Relaxed point defects in Y4N3 (R-3m)

Each is one defect in a periodic cell, named by the atoms that it adds and removes. Nearby atoms may have rearranged, and its site needn't be the most stable one. Unless it was free, the lattice is the bulk crystal's, which may come from another functional.

One N vacancy (N26Y36, net moment 1.9 μB), relaxed in r2SCAN:
62
Lattice="10.4595 0 0 -5.2298 -9.0582 0 13.946 8.0517 -11.5686" pbc="T T T"
N 8.709 -1.011 -11.558
N 15.697 -1.011 -11.557
N 17.433 2.001 -11.563
N 12.203 5.041 -11.557
N 15.679 5.039 -11.563
N 19.186 5.038 -11.564
Y 10.458 -0.001 -10.191
Y 13.949 -0.001 -10.19
Y 17.432 0.065 -10.221
Y 12.204 3.022 -10.19
Y 15.69 3.02 -10.193
Y 19.175 3.02 -10.191
Y 14.002 6.006 -10.221
Y 17.433 6.038 -10.191
Y 20.863 6.007 -10.22
N 10.465 -2.01 -8.7
N 13.941 -2.01 -8.699
N 8.722 1.01 -8.7
N 12.203 1.006 -8.693
N 15.685 1.01 -8.699
N 10.459 4.02 -8.699
N 13.947 4.02 -8.699
N 17.434 4.027 -8.694
Y 8.79 -0.964 -7.369
Y 12.204 -1.005 -7.446
Y 15.618 -0.963 -7.366
Y 10.461 2.014 -7.446
Y 13.948 2.014 -7.445
Y 17.433 1.999 -7.443
Y 12.205 4.949 -7.366
Y 15.678 5.04 -7.443
Y 19.19 5.041 -7.443
Y -0.004 -6.041 -4.137
Y 3.486 -6.041 -4.132
Y 6.973 -6.039 -4.131
Y 1.741 -3.019 -4.132
Y 5.227 -3.021 -4.128
Y 8.715 -3.02 -4.127
Y 3.486 0 -4.131
Y 6.972 -0.001 -4.127
Y 10.456 -0.002 -4.124
N 1.742 -5.033 -2.877
N 5.228 -5.033 -2.87
N 8.717 -5.031 -2.872
N 3.485 -2.014 -2.87
N 6.973 -2.013 -2.88
N 10.459 -2.015 -2.876
N 5.231 1.007 -2.872
N 8.715 1.007 -2.876
N 12.201 1.005 -2.882
Y -1.742 -7.044 -1.369
Y 1.735 -7.042 -1.38
Y 5.235 -7.041 -1.377
Y -0.001 -4.034 -1.38
Y 3.486 -4.026 -1.376
Y 6.973 -4.034 -1.377
Y 1.749 -1.004 -1.377
Y 5.222 -1.003 -1.377
Y 8.716 -1.007 -1.357
N 0.001 -6.038 -0.003
N 6.972 -6.039 -0.004
N 3.486 -0.001 -0.004
